Relaxed surfaces of Sc2HfO5 (P-1)

Miller indices refer to the conventional cell with roughly a = 6.2 Å, b = 8.6 Å, c = 7.9 Å, alpha = 68.3°, beta = 74.9°, gamma = 89.2°. A slab's termination, or an adsorbate's site, needn't be the most stable one. Unless it was free, the lattice is the bulk crystal's, which may come from another functional.

A (-112) slab (16 Hf, 80 O and 32 Sc atoms), relaxed in r2SCAN:
128
Lattice="10.6574 0 0 -0.0435 12.0434 0 0 0 25.7578" pbc="T T F"
O 2.676 4.575 7.533
O 4.468 7.489 7.56
O 0.952 7.576 7.681
O 6.287 10.331 7.666
O 2.776 10.574 7.681
O 7.815 1.513 7.907
O 9.667 4.844 7.863
O 4.58 1.493 8.004
O 6.151 4.358 8.075
O 7.854 7.295 8.124
Sc 2.736 6.584 8.264
Sc 4.424 9.424 8.31
Sc 6.32 0.26 8.413
Sc 8.159 3.426 8.352
Hf 4.231 3.642 8.448
Hf 9.897 6.756 8.452
Sc 0.886 3.844 8.621
Sc 5.904 6.463 8.568
Sc 1.184 9.462 8.624
Hf 3.001 0.312 8.716
Hf 7.666 9.293 8.793
Sc 9.693 0.568 8.856
O 10.021 2.48 8.942
O 9.745 8.896 8.878
O 0.855 11.755 8.957
O 2.438 2.512 9.08
O 8.101 11.308 9.263
O 4.143 5.598 9.435
O 1.104 5.651 9.507
O 2.82 8.464 9.465
O 5.917 8.651 9.631
O 4.391 11.235 9.55
O 6.33 0.718 10.437
O 7.935 3.542 10.393
O 4.558 3.313 10.491
O 9.55 6.506 10.465
O 6.377 6.353 10.591
O 0.773 9.621 10.713
O 2.689 0.67 10.812
O 8.076 9.385 10.93
O 9.784 0.471 10.952
O 0.757 3.326 10.95
Hf 2.719 2.702 11.245
Sc 9.87 8.427 11.223
Sc 1.045 11.491 11.27
Hf 7.764 11.678 11.323
Sc 6.262 2.544 11.417
Sc 9.523 2.561 11.418
Sc 7.915 5.422 11.445
Hf 0.714 5.376 11.519
Sc 4.631 5.467 11.488
Sc 2.625 8.575 11.5
Hf 6.354 8.293 11.638
Sc 4.431 11.698 11.586
O 2.692 4.735 11.806
O 4.433 7.558 11.936
O 1.025 7.338 11.986
O 2.852 10.466 12.047
O 6.086 10.547 12.016
O 7.802 1.586 12.324
O 9.585 4.651 12.381
O 4.778 1.544 12.515
O 6.328 4.379 12.459
O 7.806 7.147 12.555
O 2.366 2.402 13.243
O 9.952 8.842 13.202
O 0.772 11.61 13.299
O 10 2.36 13.433
O 8.173 11.338 13.377
O 1.014 5.443 13.742
O 4.248 5.523 13.711
O 2.668 8.431 13.822
O 6.075 8.651 13.771
O 4.409 11.254 13.952
Hf 0.746 7.696 14.119
Sc 2.669 4.291 14.171
Hf 6.386 10.614 14.239
Sc 0.882 1.402 14.341
Sc 8.278 1.385 14.34
Sc 4.475 7.414 14.258
Sc 2.469 10.522 14.27
Sc 9.843 10.568 14.313
Hf 9.994 4.311 14.435
Hf 4.425 1.244 14.513
Sc 6.055 4.499 14.488
Sc 7.888 7.562 14.535
O 6.387 0.62 14.808
O 8.017 3.475 14.806
O 9.682 6.604 14.828
O 4.455 3.276 14.946
O 6.327 6.368 15.045
O 0.724 9.636 15.167
O 2.586 0.633 15.266
O 0.814 3.228 15.321
O 8.208 9.483 15.293
O 9.866 0.404 15.365
O 1.184 7.338 16.127
O 2.709 4.755 16.207
O 4.281 7.525 16.292
O 5.996 10.338 16.251
O 2.957 10.391 16.323
O 9.657 4.681 16.494
O 4.706 1.434 16.678
O 7.78 1.466 16.816
O 6.245 4.235 16.8
Sc 8.108 3.378 16.902
O 8.013 7.094 16.88
Hf 4.143 3.634 17.042
Hf 10.092 6.696 16.964
Sc 6.258 0.102 17.137
Sc 5.916 6.528 17.133
Sc 1.197 9.526 17.19
Hf 2.913 0.304 17.309
Sc 0.824 3.686 17.345
Hf 7.861 9.233 17.305
Sc 9.642 0.52 17.406
Sc 2.677 6.565 17.448
Sc 4.364 9.405 17.494
O 9.904 8.695 17.634
O 0.95 11.631 17.683
O 2.564 2.452 17.754
O 9.986 2.432 17.851
O 8.091 11.145 17.894
O 4.325 5.415 18.077
O 0.814 5.658 18.092
O 6.149 8.413 18.077
O 2.632 8.5 18.198
O 4.425 11.414 18.224

A (211) slab (16 Hf, 80 O and 32 Sc atoms), relaxed in r2SCAN:
128
Lattice="9.2248 0 0 -2.6102 13.8997 0 0 0 25.5554" pbc="T T F"
O 3.288 4.66 7.121
O 6.998 4.196 7.578
O 0.344 6.285 7.616
O 2.877 8.555 7.749
O 4.199 1.579 7.792
O 0.807 2.775 7.804
O 6.255 7.439 7.824
O 2.087 12.367 7.85
O 7.685 0.77 7.888
O -0.961 13.616 8.06
Sc 4.744 3.713 8.189
Hf 1.659 4.683 8.155
Sc 5.654 0.25 8.321
Sc 0.226 11.958 8.446
Sc 6.321 13.047 8.439
Sc 2.348 1.567 8.489
Hf 8.028 2.719 8.505
Hf 7.511 5.987 8.543
Sc 3.173 10.547 8.539
Hf 1.202 7.931 8.645
Sc 4.378 7.33 8.661
Sc 6.846 9.236 8.755
O -1.788 11.18 8.761
O 4.471 12.186 8.936
O 1.163 10.11 8.996
O -0.783 8.022 9.097
O 4.896 9.342 9.083
O 5.294 5.426 9.211
O 2.353 6.366 9.297
O 6.061 2.478 9.394
O 2.91 3.511 9.42
O -0.331 4.502 9.393
O 5.451 0.027 10.351
O 0.38 12.097 10.441
O 6.31 13.181 10.391
O 8.315 2.141 10.498
O 2.271 1.121 10.566
O 7.348 6.273 10.63
O 3.34 10.567 10.673
O 1.274 8.362 10.81
O 6.899 9.285 10.799
O 4.358 7.415 10.855
Hf 4.297 12.511 10.977
Sc -1.752 11.483 11.093
Sc 5.499 5.62 11.236
Sc -0.803 7.887 11.235
Hf 6.385 1.913 11.331
Sc 2.447 6.663 11.35
Sc 4.955 9.308 11.271
Hf 1.386 10.435 11.304
Sc 2.884 3.078 11.44
Sc -0.57 4.321 11.381
Sc 0.371 0.945 11.581
Hf 0.932 13.758 11.645
O 6.62 3.919 11.817
O 0.971 3.075 11.92
O 3.578 4.985 11.871
O 0.488 6.052 11.868
O 4.446 1.779 11.96
O 5.561 11.241 12.107
O 7.357 0.255 12.207
O -1.1 13.109 12.227
O -0.463 10.3 12.254
O 2.289 12.24 12.266
O 5.787 5.923 13.348
O 2.408 6.969 13.328
O -0.98 7.839 13.289
O 1.771 9.778 13.302
O 4.972 8.837 13.448
O 2.947 3.104 13.635
O -0.528 4.399 13.595
O 3.43 0.127 13.687
O 0.341 1.194 13.684
O 6.523 2.26 13.738
Hf 0.377 6.32 13.91
Sc 3.547 5.234 13.974
Sc 1.035 3.101 14.116
Sc 4.488 1.858 14.175
Hf 6.759 4.266 14.225
Sc -1.138 13.416 14.206
Sc 7.644 0.559 14.32
Hf -0.077 9.644 14.251
Sc 5.579 10.77 14.284
Sc 2.112 12.192 14.32
Sc 3.061 8.596 14.463
Hf 6.236 7.568 14.579
O 0.035 11.717 14.745
O 6.175 12.664 14.7
O 3.634 10.794 14.757
O 7.193 9.511 14.882
O 3.186 13.806 14.926
O 1.648 5.058 14.989
O 4.828 4.038 15.057
O 0.929 7.981 15.115
O 7.692 6.152 15.204
O 4.223 6.898 15.165
O 1.009 2.667 16.136
O 4.25 1.677 16.162
O 7.082 3.701 16.161
O 7.85 0.753 16.344
O -1.044 13.712 16.259
O 5.637 10.736 16.472
O 2.092 12.056 16.458
O 6.062 7.892 16.62
O 0.145 9.969 16.56
O 3.097 8.899 16.794
Sc 3.687 10.843 16.801
Hf 0.107 12.147 16.91
Sc 6.155 12.748 16.894
Hf 5.633 0.192 17.012
Hf 5.115 3.46 17.05
Sc 7.36 9.532 17.016
Sc 1.571 4.612 17.066
Sc 4.213 7.032 17.116
Sc 1.082 8.121 17.109
Sc 7.49 5.929 17.234
Hf 2.26 1.496 17.4
Sc 8.4 2.466 17.366
O 2.269 6.462 17.495
O 5.458 5.409 17.667
O -0.778 7.711 17.706
O 4.278 12.64 17.731
O 3.111 3.404 17.751
O -0.28 4.6 17.763
O -1.569 11.523 17.806
O 0.964 13.794 17.94
O 6.145 1.983 17.977
O 0.631 1.519 18.435

A (1-12) slab (16 Hf, 80 O and 32 Sc atoms), relaxed in r2SCAN:
128
Lattice="10.6574 0 0 3.6098 12.2615 0 0 0 25.4067" pbc="T T F"
O 2.712 4.488 7.502
O 8.071 1.615 7.573
O 6.384 4.443 7.585
O 4.562 8.022 7.672
O 11.463 7.474 7.793
O 4.489 1.663 7.852
O 9.675 4.846 7.879
O 8.02 7.458 7.852
O 13.515 10.658 7.912
O 6.116 10.618 7.967
Sc 4.438 5.666 8.192
Hf 6.325 8.583 8.322
Sc 6.401 2.433 8.405
Sc 9.589 2.758 8.36
Sc 11.723 5.484 8.35
Sc 13.144 8.608 8.401
Hf 7.808 5.468 8.491
Sc 9.847 8.534 8.455
Sc 4.425 11.657 8.628
Sc 11.954 11.898 8.551
Hf 7.795 11.992 8.638
Hf 2.955 2.82 8.683
O 8.369 9.985 8.934
O 6.329 0.184 9.006
O 2.372 0.727 8.965
O 11.313 9.829 8.991
O 11.584 3.289 9.118
O 2.917 6.609 9.148
O 9.953 0.845 9.177
O 6.026 6.443 9.328
O 8.055 3.454 9.428
O 4.378 4.06 9.413
O 6.155 8.784 10.291
O 11.454 5.685 10.377
O 9.879 8.244 10.417
O 2.672 8.934 10.54
O 8.166 5.777 10.595
O 4.358 11.407 10.627
O 7.955 12.16 10.616
O 6.025 2.335 10.742
O 2.91 2.451 10.778
O 11.8 11.582 10.77
Sc 7.991 9.788 11.031
Hf 6.405 0.364 11.134
Sc 2.578 6.74 11.092
Hf 11.377 9.51 11.115
Sc 1.15 3.641 11.219
Sc 2.383 0.469 11.28
Sc 9.841 0.488 11.269
Sc 4.445 3.599 11.392
Hf 7.811 3.716 11.436
Sc 9.933 6.458 11.448
Hf 6.406 6.804 11.377
Sc 4.572 9.531 11.419
O 0.708 1.641 11.8
O 6.084 4.763 11.82
O 8.217 1.719 11.876
O 9.866 4.213 11.861
O 2.787 4.891 11.943
O 9.688 10.522 11.949
O 4.501 7.388 11.977
O 7.826 8.076 12.13
O 6.444 10.674 12.056
O 11.676 7.613 12.21
O 6.137 0.516 13.197
O 9.987 0.054 13.276
O 2.654 0.741 13.429
O 4.321 9.717 13.35
O 4.368 3.238 13.464
O 7.947 3.916 13.546
O 9.596 6.41 13.53
O 11.735 9.869 13.457
O 1.072 3.367 13.587
O 6.448 6.488 13.607
Hf 0.749 1.326 14.03
Sc 7.88 1.671 13.958
Hf 10.002 4.413 13.971
Sc 2.71 4.53 14.015
Sc 6.193 10.86 13.988
Sc 7.972 7.641 14.137
Sc 4.772 7.66 14.127
Sc 6.005 4.488 14.188
Sc 4.578 1.389 14.315
Hf 11.407 7.766 14.273
Hf 10.046 10.88 14.292
Sc 13.431 10.603 14.376
O 4.245 5.679 14.629
O 9.623 8.808 14.636
O 11.787 5.795 14.664
O 9.647 2.352 14.812
O 2.81 8.231 14.791
O 6.408 8.984 14.78
O 8.094 11.457 14.866
O 6.359 2.445 15.03
O 11.544 12.147 14.99
O 4.61 11.607 15.115
O 2.777 4.069 15.994
O 9.758 4.676 15.979
O 1.129 1.686 16.079
O 7.86 7.285 16.23
O 4.238 1.52 16.259
O 6.229 4.84 16.289
O 4.783 7.402 16.442
O 11.484 7.945 16.4
O 10.11 10.562 16.416
O 13.054 10.406 16.473
Hf 4.2 5.309 16.724
Hf 2.97 8.399 16.769
Sc 6.34 8.734 16.779
Hf 10.004 2.661 16.916
Sc 9.468 8.492 16.856
Sc 8.224 5.371 17.047
Sc 11.412 5.696 17.002
Sc 8.279 11.782 17.006
Sc 11.576 11.857 16.952
Sc 6.09 2.645 17.057
Hf 4.44 11.808 17.085
Sc 2.717 2.464 17.214
O 4.649 9.773 17.44
O 8.137 3.283 17.527
O 7.907 9.732 17.495
O 6.35 0.656 17.613
O 9.793 0.672 17.554
O 2.666 6.467 17.555
O 2.593 0.108 17.735
O 11.428 3.687 17.822
O 9.742 6.515 17.834
O 4.444 3.641 17.905

A (031) slab (16 Hf, 80 O and 32 Sc atoms), relaxed in r2SCAN:
128
Lattice="6.1145 0 0 -0.3372 21.0706 0 0 0 25.6499" pbc="T T F"
O 0.228 14.748 7.515
O 0.336 4.408 7.649
O 3.153 13.247 7.704
O 3.502 2.427 7.775
O 0.265 11.166 7.8
O 0.244 0.95 7.942
O 3.17 16.428 7.863
O 3.165 20.229 7.904
O 0.383 8.118 8.026
O 3.163 9.736 8.028
Hf 5.338 13.05 8.271
Sc 2.281 0.917 8.371
Sc 5.485 2.821 8.45
Sc 2.333 4.107 8.382
Sc 2.267 11.555 8.539
Hf 2.028 14.83 8.523
Sc 5.122 20.287 8.521
Hf 5.155 9.592 8.563
Hf 2.553 18.319 8.633
Sc 5.763 6.132 8.718
Sc 2.265 7.951 8.741
Sc 5.116 16.296 8.695
O 4.566 18.308 8.906
O 4.219 7.592 9.035
O 0.956 16.745 9.139
O 0.969 19.703 9.094
O 1.714 5.962 9.223
O 4.311 4.525 9.343
O 1.462 2.793 9.433
O 4.433 11.571 9.371
O 0.972 13.195 9.43
O 4.596 14.485 9.489
O 2.687 0.708 10.376
O 4.962 20.448 10.527
O 5.338 2.378 10.617
O 5.521 9.432 10.568
O 2.132 11.223 10.551
O 2.318 15.116 10.67
O 2.485 18.229 10.653
O 5.614 6.324 10.812
O 2.105 8.087 10.767
O 5.013 16.681 10.899
Hf 1.215 20.155 11.09
Sc 4.229 7.845 11.239
Sc 1.427 6.119 11.318
Sc 4.29 11.206 11.328
Hf 0.936 16.558 11.288
Sc 1.326 2.38 11.398
Hf 4.749 4.314 11.354
Sc 4.367 18.611 11.357
Sc 1.433 13.106 11.509
Sc 4.245 14.812 11.461
Hf 4.386 0.895 11.64
Sc 1.31 9.8 11.596
O 0.636 4.27 11.804
O 0.11 14.686 11.936
O 3.373 5.82 11.951
O 0.328 18.559 12.006
O 3.254 2.731 12.074
O 3.508 12.943 12.07
O 0.602 0.558 12.224
O 3.407 9.735 12.309
O 0.067 11.529 12.313
O 2.892 20.303 12.366
O 4.731 7.732 13.284
O 1.441 16.506 13.337
O 4.215 18.3 13.341
O 1.243 6.406 13.426
O 4.705 4.233 13.576
O 1.18 9.475 13.643
O 4.115 15.092 13.58
O 4.587 1.144 13.699
O 1.398 13.349 13.714
O 1.209 2.695 13.846
Hf 3.574 6.069 14.01
Sc 0.075 14.929 14.141
Sc 0.198 18.235 14.054
Sc 3.377 13.222 14.189
Sc 0.418 0.845 14.332
Hf 3.211 2.65 14.296
Sc 0.519 4.584 14.252
Sc 3.255 9.423 14.293
Sc 3.332 16.829 14.322
Hf 0.571 11.477 14.362
Sc 3.394 20.19 14.411
Hf 0.292 7.88 14.56
O 2.346 0.64 14.838
O 2.609 11.354 14.751
O 5.518 19.948 14.883
O 2.621 4.586 15.033
O 5.138 9.805 14.997
O 5.305 12.918 14.98
O 2.66 7.586 15.123
O 5.49 16.812 15.099
O 2.101 18.603 15.082
O 5.273 6.256 15.274
O 0.383 4.171 16.217
O 3.026 13.55 16.161
O 0.536 14.84 16.22
O 3.649 2.439 16.307
O 3.189 16.463 16.279
O 0.131 1.002 16.427
O 0.551 11.289 16.511
O 0.539 8.332 16.556
O 3.404 20.443 16.615
O 3.057 9.727 16.744
Sc 2.197 0.832 16.932
Sc 5.357 20.084 16.909
Hf 5.07 9.716 17.016
Sc 2.506 11.738 16.955
Sc 2.5 7.748 17.129
Hf 5.594 13.204 17.127
Sc 5.356 16.48 17.111
Hf 2.468 18.443 17.087
Sc 2.474 4.143 17.2
Sc 5.627 2.857 17.268
Sc 5.679 6.047 17.279
Hf 2.285 14.984 17.379
O 4.46 18.298 17.622
O 1.125 19.917 17.624
O 1.601 6.014 17.708
O 4.457 7.805 17.746
O 4.452 11.607 17.787
O 1.243 16.869 17.849
O 4.457 4.537 17.875
O 4.469 14.788 17.946
O 1.509 2.556 18.001
O 1.28 13.287 18.135

A (010) slab (8 Hf, 40 O and 16 Sc atoms), relaxed in r2SCAN with the first 29 atoms held:
64
Lattice="6.1145 0 0 1.9662 7.6189 0 0 0 30.9384" pbc="T T F"
O 5.47 0.78 12.011
O 3.378 4.492 12.165
Hf 4.545 2.587 12.473
Hf 1.691 0.763 12.657
O 4.824 6.477 12.966
O 0.766 2.57 13.12
Sc 6.728 7.069 13.489
O 3.378 1.382 13.769
O 7.43 5.172 13.834
O 2.724 7.33 14.148
O 4.753 3.66 14.245
Hf 3.334 5.229 14.187
Sc 6.694 3.607 14.978
O 2.528 3.639 15.472
O 6.589 7.539 15.467
Sc 3.868 2.018 15.727
O 3.825 5.876 16.131
Sc 0.629 0.157 16.173
O 5.977 2.064 16.243
O 6.495 4.636 16.854
Sc 5.728 6.544 16.925
O 2.532 0.825 16.967
Sc 2.489 4.683 17.371
O 3.829 3.062 17.626
O 7.848 6.781 17.631
Sc 5.777 3.094 18.12
Hf 3.023 1.472 18.91
O 1.603 3.04 18.852
O 5.6 6.99 18.949
O 6.687 4.191 7.383
Sc 6.098 6.027 7.921
Sc 2.552 4.318 8.241
O 3.693 2.568 8.27
O 1.834 6.22 8.464
Sc 5.648 3.122 8.826
O 4.558 5.073 8.919
O 0.433 1.347 9.016
O 5.692 7.42 9.376
Sc 2.432 1.474 9.473
O 1.66 3.559 9.731
Sc 7.677 7.457 10.089
Hf 4.83 5.695 10.939
O 3.486 7.28 10.898
O 5.463 3.608 10.95
O 6.804 5.863 11.273
O 2.855 1.977 11.382
Sc 1.421 3.976 11.68
O 5.041 1.569 19.249
O 2.917 5.348 19.399
Sc 7.672 7.186 19.608
O 5.604 4.213 19.868
O 1.491 0.189 20.14
Hf 4.623 5.942 20.539
Hf 1.904 4.03 20.711
O 2.974 2.168 20.918
Sc 4.933 2.805 21.171
O 7.06 5.832 21.217
O 5.464 0.804 21.518
O 3.708 4.486 21.697
Hf 1.351 0.966 22.079
O 6.846 2.951 22.055
O 4.906 7.179 22.217
Sc 6.884 7.049 22.771
O 0.502 0.005 23.579

A (211) slab (24 Hf, 120 O and 48 Sc atoms), relaxed in r2SCAN with the first 64 atoms held:
192
Lattice="9.2248 0 0 -2.6102 13.8997 0 0 0 31.3446" pbc="T T F"
O 2.373 6.976 13.334
O -1.047 7.802 13.289
O 1.778 9.867 13.335
O 5.755 5.877 13.364
O 4.966 8.827 13.392
O 3.427 0.179 13.639
O 2.943 3.136 13.638
O -0.517 4.335 13.633
O 0.383 1.187 13.716
O 6.496 2.256 13.729
Hf 0.367 6.314 13.938
Sc 3.539 5.27 13.993
Sc 4.462 1.876 14.148
Sc 7.658 0.537 14.235
Sc 1.052 3.081 14.163
Hf 6.747 4.262 14.224
Hf -0.133 9.638 14.226
Sc -1.043 13.363 14.215
Sc 5.563 10.819 14.287
Sc 2.152 12.024 14.302
Hf 6.247 7.585 14.512
Sc 3.076 8.629 14.457
O 0.119 11.644 14.721
O 6.232 12.713 14.734
O 7.131 9.564 14.817
O 3.671 10.764 14.812
O 3.188 13.721 14.811
O 4.837 4.033 15.115
O 1.648 5.072 15.058
O 4.241 6.924 15.116
O 0.86 8.022 15.086
O 7.662 6.098 15.161
O 7.679 0.797 16.229
O 4.259 1.623 16.184
O 7.084 3.688 16.23
O 1.048 2.649 16.287
O -0.774 13.598 16.259
O 6.123 7.9 16.534
O 5.639 10.857 16.533
O 2.179 12.056 16.528
O 3.079 8.908 16.611
O -0.033 9.976 16.624
Hf 5.673 0.135 16.833
Sc 6.234 12.991 16.887
Sc 7.158 9.597 17.042
Hf 5.173 3.459 17.12
Sc 4.263 7.184 17.109
Sc 1.129 8.257 17.13
Sc 3.747 10.801 17.058
Hf 0.218 11.983 17.119
Sc 1.644 4.64 17.181
Sc 7.458 5.845 17.197
Hf 2.328 1.406 17.407
Sc 8.382 2.45 17.352
O 5.425 5.465 17.616
O 2.313 6.534 17.629
O 3.212 3.385 17.711
O -0.247 4.585 17.707
O -0.731 7.542 17.705
O 0.322 0.745 18.01
O 6.166 1.843 17.98
O -1.692 11.754 18.009
O 4.344 12.793 17.952
O 1.133 13.819 18.055
O 3.291 4.681 7.128
O 7.005 4.202 7.581
O 0.341 6.288 7.618
O 2.868 8.544 7.741
O 4.204 1.587 7.79
O 0.811 2.781 7.802
O 6.252 7.433 7.821
O 2.089 12.372 7.844
O 7.688 0.776 7.89
O -0.953 13.62 8.056
Sc 4.746 3.722 8.185
Hf 1.656 4.692 8.157
Sc 5.656 0.253 8.311
Sc 0.229 11.956 8.443
Sc 6.329 13.05 8.432
Sc 2.351 1.571 8.487
Hf 8.037 2.727 8.508
Sc 3.175 10.539 8.528
Hf 7.506 5.992 8.556
Hf 1.197 7.931 8.65
Sc 4.371 7.325 8.656
Sc 6.836 9.237 8.739
O -1.785 11.18 8.744
O 4.474 12.188 8.927
O 1.168 10.109 8.989
O -0.788 8.03 9.099
O 4.887 9.34 9.059
O 5.296 5.422 9.215
O 2.341 6.364 9.307
O 6.069 2.493 9.393
O 2.909 3.513 9.418
O -0.327 4.509 9.407
O 5.455 0.04 10.343
O 0.383 12.091 10.44
O 6.325 13.176 10.382
O 8.331 2.145 10.498
O 2.271 1.12 10.564
O 7.333 6.293 10.634
O 3.344 10.565 10.661
O 4.35 7.414 10.846
O 1.271 8.365 10.82
O 6.879 9.297 10.78
Hf 4.297 12.511 10.96
Sc -1.754 11.479 11.082
Sc 5.492 5.624 11.239
Sc -0.816 7.912 11.239
Hf 6.391 1.929 11.318
Sc 4.945 9.307 11.271
Hf 1.392 10.441 11.302
Sc 2.879 3.093 11.437
Sc -0.554 4.308 11.399
Sc 2.433 6.665 11.362
Sc 0.39 0.94 11.59
Hf 0.95 13.767 11.631
O 6.638 3.927 11.828
O 4.449 1.811 11.942
O 0.977 3.057 11.949
O 3.567 4.996 11.875
O 0.472 6.042 11.896
O 5.553 11.263 12.114
O 7.383 0.271 12.169
O -0.468 10.232 12.209
O 2.307 12.25 12.249
O -1.09 13.082 12.231
O 1.176 8.538 19.114
O 7.003 9.37 19.096
O 0.554 11.389 19.135
O 4.537 7.45 19.175
O 3.757 10.358 19.23
O 2.224 1.679 19.449
O 1.719 4.663 19.396
O 7.471 5.91 19.402
O 8.354 2.725 19.47
O 5.282 3.794 19.516
Hf -0.864 7.853 19.714
Sc 2.306 6.781 19.754
Sc 3.25 3.413 19.945
Sc -0.184 4.628 19.908
Sc 0.262 1.056 19.983
Hf 5.53 5.791 20.027
Hf -1.307 11.179 20.043
Sc 6.428 2.096 20.106
Sc 4.365 12.314 20.073
Sc 0.901 13.708 20.106
Sc 1.84 10.142 20.262
Hf 5.013 9.109 20.385
O 7.571 0.307 20.498
O -1.186 13.255 20.525
O 2.431 12.323 20.565
O 4.588 1.427 20.71
O 5.966 11.055 20.683
O 3.59 5.575 20.847
O 0.425 6.601 20.781
O -0.298 9.529 20.905
O 6.466 7.681 21.001
O 2.986 8.445 20.963
O 3.023 3.212 21.937
O -0.213 4.208 21.926
O 0.355 1.357 22.038
O 5.851 5.227 21.951
O 6.625 2.299 22.13
O 0.874 13.591 22.246
O 4.423 12.281 22.286
O 4.837 9.432 22.417
O -1.082 11.512 22.356
O 1.87 10.44 22.6
Sc 2.474 12.383 22.605
Sc 7.549 0.396 22.688
Hf -1.111 13.69 22.695
Hf 4.414 1.729 22.789
Hf 3.884 4.994 22.837
Sc 6.135 11.082 22.817
Sc 0.345 6.149 22.857
Sc 2.982 8.57 22.913
Sc -0.143 9.664 22.902
Sc 6.264 7.468 23.034
Hf 1.04 3.029 23.188
Sc 7.175 3.999 23.16
O 1.039 8.001 23.288
O 5.668 0.288 23.524
O 1.885 4.939 23.542
O 4.233 6.945 23.455
O 7.222 9.249 23.5
O 7.716 6.133 23.555
O 6.443 13.076 23.603
O 2.354 1.433 23.726
O 4.915 3.519 23.763
O 8.629 3.04 24.217

A (-112) slab (24 Hf, 120 O and 48 Sc atoms), relaxed in r2SCAN with the first 64 atoms held:
192
Lattice="10.6574 0 0 -0.0435 12.0434 0 0 0 31.5411" pbc="T T F"
O 2.463 2.386 13.333
O 9.888 8.768 13.283
O 8.154 11.339 13.35
O 0.773 11.58 13.314
O 9.996 2.362 13.441
O 4.281 5.543 13.693
O 6.133 8.702 13.71
O 1.045 5.42 13.792
O 2.637 8.392 13.851
O 4.357 11.27 13.943
Sc 2.736 4.303 14.171
Sc 4.554 7.43 14.162
Hf 0.694 7.653 14.188
Hf 6.37 10.679 14.196
Sc 0.858 1.395 14.334
Sc 2.407 10.518 14.27
Sc 9.821 10.566 14.315
Sc 8.271 1.443 14.379
Hf 4.308 1.282 14.454
Hf 9.984 4.308 14.461
Sc 6.124 4.531 14.487
Sc 7.942 7.658 14.478
O 6.321 0.691 14.706
O 8.041 3.569 14.799
O 4.545 3.259 14.94
O 9.633 6.541 14.857
O 6.397 6.418 14.957
O 0.683 9.599 15.208
O 9.905 0.381 15.335
O 2.524 0.622 15.3
O 8.215 9.576 15.316
O 0.79 3.193 15.366
O 2.809 4.74 16.175
O 1.075 7.311 16.241
O 4.351 7.552 16.206
O 5.997 10.401 16.225
O 2.872 10.377 16.333
O 7.859 1.515 16.584
O 9.71 4.674 16.601
O 4.622 1.392 16.684
O 6.215 4.364 16.743
O 7.935 7.242 16.835
Sc 6.314 0.275 17.063
Sc 8.132 3.402 17.054
Hf 4.271 3.625 17.08
Hf 9.948 6.651 17.088
Sc 2.741 6.538 17.207
Sc 5.985 6.49 17.162
Sc 4.392 9.41 17.226
Hf 7.842 9.298 17.345
Sc 1.148 9.459 17.271
Hf 2.905 0.28 17.353
Sc 9.702 0.503 17.379
Sc 0.862 3.63 17.37
O 9.855 8.706 17.598
O 2.554 2.513 17.749
O 0.918 11.584 17.69
O 9.975 2.39 17.849
O 8.08 11.274 17.831
O 4.26 5.571 18.1
O 1.135 5.547 18.208
O 2.782 8.396 18.227
O 6.058 8.637 18.191
O 4.324 11.208 18.258
O 2.667 4.573 7.542
O 4.43 7.504 7.561
O 6.25 10.378 7.635
O 0.94 7.541 7.722
O 2.743 10.584 7.678
O 7.835 1.551 7.879
O 9.674 4.866 7.854
O 4.56 1.505 7.989
O 6.148 4.374 8.073
O 7.801 7.317 8.074
Sc 2.717 6.587 8.294
Sc 4.388 9.438 8.303
Sc 6.318 0.305 8.382
Sc 8.165 3.457 8.351
Hf 4.231 3.648 8.449
Hf 9.81 6.802 8.39
Sc 0.911 3.857 8.634
Sc 5.881 6.489 8.558
O 9.694 8.993 8.622
Sc 1.126 9.461 8.613
Hf 2.978 0.314 8.714
Hf 7.654 9.351 8.727
Sc 9.684 0.592 8.848
O 10.026 2.507 9.003
O 0.834 11.753 8.967
O 2.454 2.52 9.12
O 8.076 11.353 9.232
O 4.144 5.611 9.442
O 2.788 8.479 9.483
O 4.37 11.247 9.545
O 1.168 5.592 9.586
O 5.904 8.671 9.592
O 6.335 0.763 10.398
O 7.939 3.564 10.389
O 9.515 6.539 10.376
O 4.582 3.336 10.482
O 6.384 6.376 10.58
O 0.653 9.572 10.707
O 2.638 0.638 10.816
O 9.771 0.467 10.948
O 8.084 9.414 10.865
O 0.805 3.256 11.066
Hf 2.795 2.648 11.288
Sc 9.783 8.348 11.324
Sc 0.991 11.45 11.252
Hf 7.749 11.714 11.3
Sc 6.276 2.557 11.41
Sc 9.537 2.567 11.409
Sc 7.934 5.434 11.426
Sc 4.661 5.465 11.477
Sc 2.569 8.536 11.511
Hf 0.783 5.319 11.564
Hf 6.366 8.324 11.577
Sc 4.377 11.668 11.571
O 2.736 4.692 11.861
O 4.439 7.582 11.928
O 0.964 7.306 12.04
O 2.799 10.423 12.032
O 6.068 10.581 11.978
O 7.798 1.604 12.319
O 4.694 1.544 12.427
O 6.346 4.404 12.434
O 9.61 4.675 12.381
O 7.882 7.222 12.469
O 6.374 0.711 19.072
O 7.91 3.529 19.107
O 9.562 6.389 19.114
O 4.646 3.258 19.16
O 6.457 6.329 19.222
O 2.634 0.627 19.501
O 0.756 9.554 19.509
O 9.817 0.351 19.613
O 8.144 9.395 19.563
O 0.862 3.241 19.68
Hf 2.815 2.614 19.977
Sc 9.835 8.309 19.97
Sc 0.985 11.441 20.03
Hf 7.846 11.652 19.965
Sc 6.322 2.499 20.115
Sc 9.595 2.468 20.064
Sc 4.719 5.366 20.132
Sc 7.98 5.376 20.131
Hf 6.463 8.263 20.241
Sc 4.429 11.628 20.217
Hf 0.804 5.285 20.253
Sc 2.564 8.526 20.289
O 2.793 4.677 20.475
O 4.485 7.466 20.593
O 0.96 7.295 20.725
O 6.128 10.562 20.676
O 2.902 10.405 20.834
O 7.872 1.557 20.961
O 9.674 4.597 21.059
O 7.921 7.17 21.143
O 4.741 1.394 21.165
O 6.316 4.369 21.152
O 8.309 11.305 21.949
O 2.43 2.341 21.955
O 9.843 8.729 21.996
O 10.112 2.322 22.099
O 0.767 11.497 22.058
O 6.137 8.623 22.309
O 1.144 5.413 22.421
O 4.23 5.426 22.538
O 2.721 8.224 22.574
Sc 4.572 7.341 22.693
Hf 0.62 7.619 22.827
Hf 6.559 10.626 22.814
Sc 2.688 4.076 22.907
Sc 2.429 10.515 22.928
O 4.519 10.984 22.919
Sc 8.375 1.444 22.983
Hf 10.024 4.285 23.092
Hf 4.446 1.131 23.151
Sc 0.881 1.345 23.247
Sc 6.091 4.476 23.19
Sc 7.938 7.628 23.159
Sc 9.824 10.539 23.238
O 6.455 0.616 23.467
O 8.108 3.559 23.468
O 9.696 6.428 23.552
O 4.581 3.067 23.687
O 6.421 6.381 23.662
O 2.659 0.392 23.819
O 0.812 9.393 23.863
O 7.962 9.598 23.906
O 9.826 0.429 23.98
O 0.932 3.36 23.999
